Relaxed structures from a DFT study of the etch step *MoF + *F → MoF2(g) (the Mo is an adatom, and takes F from the terrace) on Mo(110) with 3.6 F per nm² on its terrace

They can include metastable forms and reference structures, such as a clean host or a free molecule. Learned potentials proposed many of the starting structures, and made any amorphous part.

A slab (F5Mo65), relaxed in r2SCAN+rVV10 with the first 32 atoms held:
70
Lattice="10.8912 0 0 -3.6304 10.2683 0 0 0 22.5" pbc="T T F"
Mo 0.908 1.284 6
Mo 3.63 1.284 6
Mo 6.353 1.284 6
Mo 9.076 1.284 6
Mo 0 3.851 6
Mo 2.723 3.851 6
Mo 5.446 3.851 6
Mo 8.168 3.851 6
Mo -0.908 6.418 6
Mo 1.815 6.418 6
Mo 4.538 6.418 6
Mo 7.261 6.418 6
Mo -1.815 8.985 6
Mo 0.908 8.985 6
Mo 3.63 8.985 6
Mo 6.353 8.985 6
Mo 0 0 8.223
Mo 2.723 0 8.223
Mo 5.446 0 8.223
Mo 8.168 0 8.223
Mo -0.908 2.567 8.223
Mo 1.815 2.567 8.223
Mo 4.538 2.567 8.223
Mo 7.261 2.567 8.223
Mo -1.815 5.134 8.223
Mo 0.908 5.134 8.223
Mo 3.63 5.134 8.223
Mo 6.353 5.134 8.223
Mo -2.723 7.701 8.223
Mo 0 7.701 8.223
Mo 2.723 7.701 8.223
Mo 5.446 7.701 8.223
Mo 3.602 1.263 10.432
Mo 2.712 3.856 10.424
Mo 5.444 3.852 10.423
Mo 8.157 3.865 10.44
Mo 4.555 6.424 10.425
Mo 7.28 6.444 10.43
Mo 6.342 8.989 10.43
Mo 0.9 1.29 10.465
Mo 6.337 1.277 10.48
Mo 9.056 1.291 10.473
Mo -0.01 3.861 10.465
Mo -0.905 6.422 10.48
Mo 1.808 6.423 10.488
Mo -1.825 8.998 10.459
Mo 0.901 8.982 10.464
Mo 3.616 8.994 10.48
Mo 8.118 7.738 12.532
Mo 10.821 0.052 12.628
Mo 1.742 2.634 12.643
Mo 4.467 2.573 12.554
Mo 9.87 2.627 12.572
Mo 0.968 5.05 12.604
Mo 6.383 5.171 12.568
Mo 2.815 7.633 12.598
Mo 5.376 7.742 12.611
Mo -0.869 10.248 12.591
Mo 4.644 10.224 12.619
Mo 5.364 0.074 12.666
Mo 7.191 2.647 12.739
Mo 3.625 5.141 12.673
Mo 9.064 5.12 12.652
Mo -0.107 7.813 12.672
F -0.259 6.04 14.046
F 6.969 0.74 14.075
F 1.479 0.87 14.052
F 1.545 8.448 14.073
Mo 5.355 3.94 14.423
F 5.258 4.017 16.303

A slab (F5Mo65), relaxed in r2SCAN+rVV10 with the first 32 atoms held:
70
Lattice="10.8912 0 0 -3.6304 10.2683 0 0 0 22.5" pbc="T T F"
Mo 0.908 1.284 6
Mo 3.63 1.284 6
Mo 6.353 1.284 6
Mo 9.076 1.284 6
Mo 0 3.851 6
Mo 2.723 3.851 6
Mo 5.446 3.851 6
Mo 8.168 3.851 6
Mo -0.908 6.418 6
Mo 1.815 6.418 6
Mo 4.538 6.418 6
Mo 7.261 6.418 6
Mo -1.815 8.985 6
Mo 0.908 8.985 6
Mo 3.63 8.985 6
Mo 6.353 8.985 6
Mo 0 0 8.223
Mo 2.723 0 8.223
Mo 5.446 0 8.223
Mo 8.168 0 8.223
Mo -0.908 2.567 8.223
Mo 1.815 2.567 8.223
Mo 4.538 2.567 8.223
Mo 7.261 2.567 8.223
Mo -1.815 5.134 8.223
Mo 0.908 5.134 8.223
Mo 3.63 5.134 8.223
Mo 6.353 5.134 8.223
Mo -2.723 7.701 8.223
Mo 0 7.701 8.223
Mo 2.723 7.701 8.223
Mo 5.446 7.701 8.223
Mo 2.722 3.831 10.421
Mo 5.419 3.839 10.424
Mo 8.152 3.86 10.433
Mo 4.57 6.427 10.428
Mo 7.286 6.447 10.416
Mo 6.344 8.993 10.432
Mo 0.896 1.287 10.461
Mo 3.617 1.271 10.454
Mo 6.328 1.292 10.499
Mo 9.055 1.286 10.467
Mo -0.013 3.862 10.456
Mo -0.907 6.42 10.477
Mo 1.8 6.432 10.482
Mo -1.819 9.005 10.459
Mo 0.902 8.98 10.455
Mo 3.622 8.994 10.486
Mo 8.108 7.725 12.529
Mo 5.332 0.024 12.646
Mo 10.815 0.041 12.622
Mo 1.753 2.634 12.601
Mo 9.865 2.63 12.568
Mo 0.916 5.052 12.601
Mo 3.56 5.179 12.621
Mo 6.405 5.157 12.564
Mo 2.788 7.654 12.621
Mo 5.37 7.693 12.632
Mo -0.856 10.242 12.592
Mo 4.637 10.229 12.618
Mo 4.49 2.619 12.692
Mo 7.284 2.638 12.66
Mo 9.076 5.13 12.656
Mo -0.093 7.82 12.686
F 6.917 0.809 14.024
F 1.514 0.879 14.043
F -0.292 6.057 14.063
F 1.535 8.393 14.136
Mo 5.017 4.457 14.414
F 4.806 2.457 14.842

A slab (F5Mo65), relaxed in r2SCAN+rVV10 with the first 32 atoms held:
70
Lattice="10.8912 0 0 -3.6304 10.2683 0 0 0 22.5" pbc="T T F"
Mo 0.908 1.284 6
Mo 3.63 1.284 6
Mo 6.353 1.284 6
Mo 9.076 1.284 6
Mo 0 3.851 6
Mo 2.723 3.851 6
Mo 5.446 3.851 6
Mo 8.168 3.851 6
Mo -0.908 6.418 6
Mo 1.815 6.418 6
Mo 4.538 6.418 6
Mo 7.261 6.418 6
Mo -1.815 8.985 6
Mo 0.908 8.985 6
Mo 3.63 8.985 6
Mo 6.353 8.985 6
Mo 0 0 8.223
Mo 2.723 0 8.223
Mo 5.446 0 8.223
Mo 8.168 0 8.223
Mo -0.908 2.567 8.223
Mo 1.815 2.567 8.223
Mo 4.538 2.567 8.223
Mo 7.261 2.567 8.223
Mo -1.815 5.134 8.223
Mo 0.908 5.134 8.223
Mo 3.63 5.134 8.223
Mo 6.353 5.134 8.223
Mo -2.723 7.701 8.223
Mo 0 7.701 8.223
Mo 2.723 7.701 8.223
Mo 5.446 7.701 8.223
Mo 0.88 1.255 10.447
Mo 3.617 1.278 10.443
Mo -0.013 3.837 10.435
Mo 2.715 3.853 10.431
Mo 1.802 6.433 10.437
Mo 4.549 6.449 10.432
Mo -1.814 8.976 10.438
Mo 6.339 1.299 10.455
Mo 9.07 1.285 10.458
Mo 5.438 3.867 10.469
Mo 8.153 3.869 10.469
Mo -0.909 6.411 10.47
Mo 7.273 6.422 10.457
Mo 0.901 8.989 10.452
Mo 3.616 8.994 10.475
Mo 6.34 8.998 10.484
Mo 2.714 -0.001 12.604
Mo 5.387 0.072 12.564
Mo 7.273 2.525 12.589
Mo 1.802 2.555 12.56
Mo 9.886 2.625 12.627
Mo -1.721 5.062 12.61
Mo 3.592 5.21 12.56
Mo 5.447 7.645 12.563
Mo 0.032 7.729 12.564
Mo 8.098 7.743 12.63
Mo 2.66 7.753 12.643
Mo -3.534 10.183 12.601
Mo 8.057 0.113 12.68
Mo 4.446 2.628 12.743
Mo 0.909 5.137 12.681
Mo 6.26 5.195 12.678
F 9.71 0.748 14.065
F 6.144 3.453 14.1
F 7.929 5.985 14.065
F 4.254 8.592 14.051
Mo 2.612 3.921 14.428
F 2.546 4.011 16.309

A slab (F3Mo64), relaxed in r2SCAN+rVV10 with the first 32 atoms held:
67
Lattice="10.8912 0 0 -3.6304 10.2683 0 0 0 22.5" pbc="T T F"
Mo 0.908 1.284 6
Mo 3.63 1.284 6
Mo 6.353 1.284 6
Mo 9.076 1.284 6
Mo 0 3.851 6
Mo 2.723 3.851 6
Mo 5.446 3.851 6
Mo 8.168 3.851 6
Mo -0.908 6.418 6
Mo 1.815 6.418 6
Mo 4.538 6.418 6
Mo 7.261 6.418 6
Mo -1.815 8.985 6
Mo 0.908 8.985 6
Mo 3.63 8.985 6
Mo 6.353 8.985 6
Mo 0 0 8.223
Mo 2.723 0 8.223
Mo 5.446 0 8.223
Mo 8.168 0 8.223
Mo -0.908 2.567 8.223
Mo 1.815 2.567 8.223
Mo 4.538 2.567 8.223
Mo 7.261 2.567 8.223
Mo -1.815 5.134 8.223
Mo 0.908 5.134 8.223
Mo 3.63 5.134 8.223
Mo 6.353 5.134 8.223
Mo -2.723 7.701 8.223
Mo 0 7.701 8.223
Mo 2.723 7.701 8.223
Mo 5.446 7.701 8.223
Mo 3.626 1.275 10.444
Mo 6.344 1.29 10.444
Mo 8.176 3.846 10.449
Mo 5.45 3.859 10.443
Mo 7.282 6.416 10.447
Mo -1.806 8.965 10.447
Mo 0.914 8.979 10.449
Mo 0.894 1.281 10.462
Mo 9.068 1.291 10.473
Mo -0.005 3.852 10.456
Mo 2.721 3.852 10.452
Mo -0.902 6.414 10.464
Mo 1.812 6.422 10.455
Mo 4.534 6.433 10.463
Mo 3.62 8.99 10.473
Mo 6.335 8.997 10.468
Mo 2.693 0.031 12.573
Mo 5.407 0.047 12.577
Mo 8.059 0.078 12.647
Mo 1.824 2.574 12.574
Mo 4.542 2.563 12.588
Mo 7.204 2.589 12.575
Mo 9.929 2.621 12.631
Mo -1.767 5.068 12.615
Mo 0.979 5.083 12.586
Mo 3.626 5.123 12.574
Mo 6.313 5.154 12.572
Mo 5.537 7.627 12.604
Mo 0.078 7.677 12.614
Mo 2.654 7.735 12.631
Mo 8.082 7.763 12.618
Mo -3.529 10.207 12.604
F 9.715 0.821 14.049
F -1.524 6.852 14.039
F 4.28 8.537 14.049

A slab (F5Mo65), relaxed in r2SCAN+rVV10 with the first 32 atoms held:
70
Lattice="10.8912 0 0 -3.6304 10.2683 0 0 0 22.5" pbc="T T F"
Mo 0.908 1.284 6
Mo 3.63 1.284 6
Mo 6.353 1.284 6
Mo 9.076 1.284 6
Mo 0 3.851 6
Mo 2.723 3.851 6
Mo 5.446 3.851 6
Mo 8.168 3.851 6
Mo -0.908 6.418 6
Mo 1.815 6.418 6
Mo 4.538 6.418 6
Mo 7.261 6.418 6
Mo -1.815 8.985 6
Mo 0.908 8.985 6
Mo 3.63 8.985 6
Mo 6.353 8.985 6
Mo 0 0 8.223
Mo 2.723 0 8.223
Mo 5.446 0 8.223
Mo 8.168 0 8.223
Mo -0.908 2.567 8.223
Mo 1.815 2.567 8.223
Mo 4.538 2.567 8.223
Mo 7.261 2.567 8.223
Mo -1.815 5.134 8.223
Mo 0.908 5.134 8.223
Mo 3.63 5.134 8.223
Mo 6.353 5.134 8.223
Mo -2.723 7.701 8.223
Mo 0 7.701 8.223
Mo 2.723 7.701 8.223
Mo 5.446 7.701 8.223
Mo 3.619 1.254 10.391
Mo 9.081 1.28 10.437
Mo 5.443 3.852 10.431
Mo 7.284 6.438 10.392
Mo 0.907 1.278 10.464
Mo 6.357 1.276 10.477
Mo -0.002 3.85 10.468
Mo 2.733 3.845 10.468
Mo 8.176 3.85 10.477
Mo -0.899 6.406 10.467
Mo 1.846 6.397 10.453
Mo 4.546 6.409 10.468
Mo -1.818 8.987 10.465
Mo 0.921 8.981 10.467
Mo 3.631 8.987 10.468
Mo 6.358 8.987 10.464
Mo 0.069 7.652 12.546
Mo 5.356 0.015 12.614
Mo 10.78 0.079 12.626
Mo -0.841 2.534 12.633
Mo 1.875 2.536 12.57
Mo 4.534 2.541 12.586
Mo 0.956 5.095 12.631
Mo 6.376 5.146 12.586
Mo 9.031 5.214 12.614
Mo -2.68 7.645 12.607
Mo 2.776 7.667 12.63
Mo 5.495 7.654 12.57
Mo -0.84 10.247 12.607
Mo 4.59 10.216 12.633
Mo 7.336 2.514 12.655
Mo 3.536 5.201 12.758
F -2.425 9.415 14.025
F -0.661 4.266 14.087
F 3.016 9.469 14.088
Mo 5.503 3.809 14.453
F 7.109 2.675 14.824
F 3.911 4.936 14.889

A slab (F5Mo65), relaxed in r2SCAN+rVV10 with the first 32 atoms held:
70
Lattice="10.8912 0 0 -3.6304 10.2683 0 0 0 22.5" pbc="T T F"
Mo 0.908 1.284 6
Mo 3.63 1.284 6
Mo 6.353 1.284 6
Mo 9.076 1.284 6
Mo 0 3.851 6
Mo 2.723 3.851 6
Mo 5.446 3.851 6
Mo 8.168 3.851 6
Mo -0.908 6.418 6
Mo 1.815 6.418 6
Mo 4.538 6.418 6
Mo 7.261 6.418 6
Mo -1.815 8.985 6
Mo 0.908 8.985 6
Mo 3.63 8.985 6
Mo 6.353 8.985 6
Mo 0 0 8.223
Mo 2.723 0 8.223
Mo 5.446 0 8.223
Mo 8.168 0 8.223
Mo -0.908 2.567 8.223
Mo 1.815 2.567 8.223
Mo 4.538 2.567 8.223
Mo 7.261 2.567 8.223
Mo -1.815 5.134 8.223
Mo 0.908 5.134 8.223
Mo 3.63 5.134 8.223
Mo 6.353 5.134 8.223
Mo -2.723 7.701 8.223
Mo 0 7.701 8.223
Mo 2.723 7.701 8.223
Mo 5.446 7.701 8.223
Mo 0.902 1.262 10.373
Mo 2.722 3.85 10.43
Mo 4.563 6.435 10.4
Mo 3.631 1.281 10.485
Mo 6.341 1.289 10.453
Mo 9.075 1.285 10.475
Mo -0.002 3.845 10.484
Mo 5.441 3.85 10.455
Mo 8.166 3.846 10.467
Mo -0.897 6.412 10.455
Mo 1.821 6.414 10.453
Mo 7.268 6.414 10.455
Mo -1.806 8.987 10.473
Mo 0.909 8.986 10.467
Mo 3.635 8.992 10.462
Mo 6.355 8.99 10.469
Mo 0.047 0.025 12.608
Mo 2.61 0.02 12.611
Mo 8.061 0.007 12.595
Mo -0.847 2.509 12.59
Mo 1.804 2.541 12.579
Mo 7.23 2.605 12.616
Mo 3.642 5.147 12.594
Mo 6.307 5.189 12.583
Mo 9.018 5.152 12.637
Mo -2.656 7.579 12.572
Mo 0.074 7.672 12.631
Mo 2.755 7.664 12.573
Mo 5.451 7.665 12.608
Mo 1.881 10.206 12.63
Mo 4.653 2.549 12.7
Mo 0.863 5.225 12.707
F 5.796 9.394 14.026
F 8.861 3.431 14.092
F 0.266 9.488 14.087
Mo 2.701 3.804 14.455
F 4.297 2.664 14.852
F 1.089 4.921 14.857

A slab (F5Mo65), relaxed in r2SCAN+rVV10 with the first 32 atoms held:
70
Lattice="10.8912 0 0 -3.6304 10.2683 0 0 0 22.5" pbc="T T F"
Mo 0.908 1.284 6
Mo 3.63 1.284 6
Mo 6.353 1.284 6
Mo 9.076 1.284 6
Mo 0 3.851 6
Mo 2.723 3.851 6
Mo 5.446 3.851 6
Mo 8.168 3.851 6
Mo -0.908 6.418 6
Mo 1.815 6.418 6
Mo 4.538 6.418 6
Mo 7.261 6.418 6
Mo -1.815 8.985 6
Mo 0.908 8.985 6
Mo 3.63 8.985 6
Mo 6.353 8.985 6
Mo 0 0 8.223
Mo 2.723 0 8.223
Mo 5.446 0 8.223
Mo 8.168 0 8.223
Mo -0.908 2.567 8.223
Mo 1.815 2.567 8.223
Mo 4.538 2.567 8.223
Mo 7.261 2.567 8.223
Mo -1.815 5.134 8.223
Mo 0.908 5.134 8.223
Mo 3.63 5.134 8.223
Mo 6.353 5.134 8.223
Mo -2.723 7.701 8.223
Mo 0 7.701 8.223
Mo 2.723 7.701 8.223
Mo 5.446 7.701 8.223
Mo 0.903 1.257 10.387
Mo 6.329 1.3 10.44
Mo 2.724 3.85 10.43
Mo -0.917 6.424 10.435
Mo 4.561 6.431 10.388
Mo 3.63 1.293 10.469
Mo 9.072 1.284 10.479
Mo -0.006 3.845 10.475
Mo 5.436 3.848 10.469
Mo 8.166 3.846 10.469
Mo 1.818 6.425 10.475
Mo 7.263 6.413 10.457
Mo -1.81 8.985 10.457
Mo 0.911 8.988 10.469
Mo 3.628 8.989 10.479
Mo 6.352 8.986 10.472
Mo 0.021 0.024 12.61
Mo 2.63 0.03 12.584
Mo 5.432 0.024 12.627
Mo 8.114 0.039 12.581
Mo -0.865 2.529 12.592
Mo 1.797 2.549 12.585
Mo 7.233 2.572 12.626
Mo 9.04 5.144 12.639
Mo 3.641 5.157 12.585
Mo 6.294 5.212 12.584
Mo -2.597 7.613 12.587
Mo -0.021 7.731 12.639
Mo 2.772 7.674 12.592
Mo 5.431 7.672 12.61
Mo 4.649 2.489 12.748
Mo 0.843 5.18 12.662
F 5.784 9.386 14.038
F 8.81 3.447 14.089
F 1.502 8.513 14.09
Mo 2.68 3.881 14.452
F 1.075 5.014 14.831
F 4.273 2.756 14.884
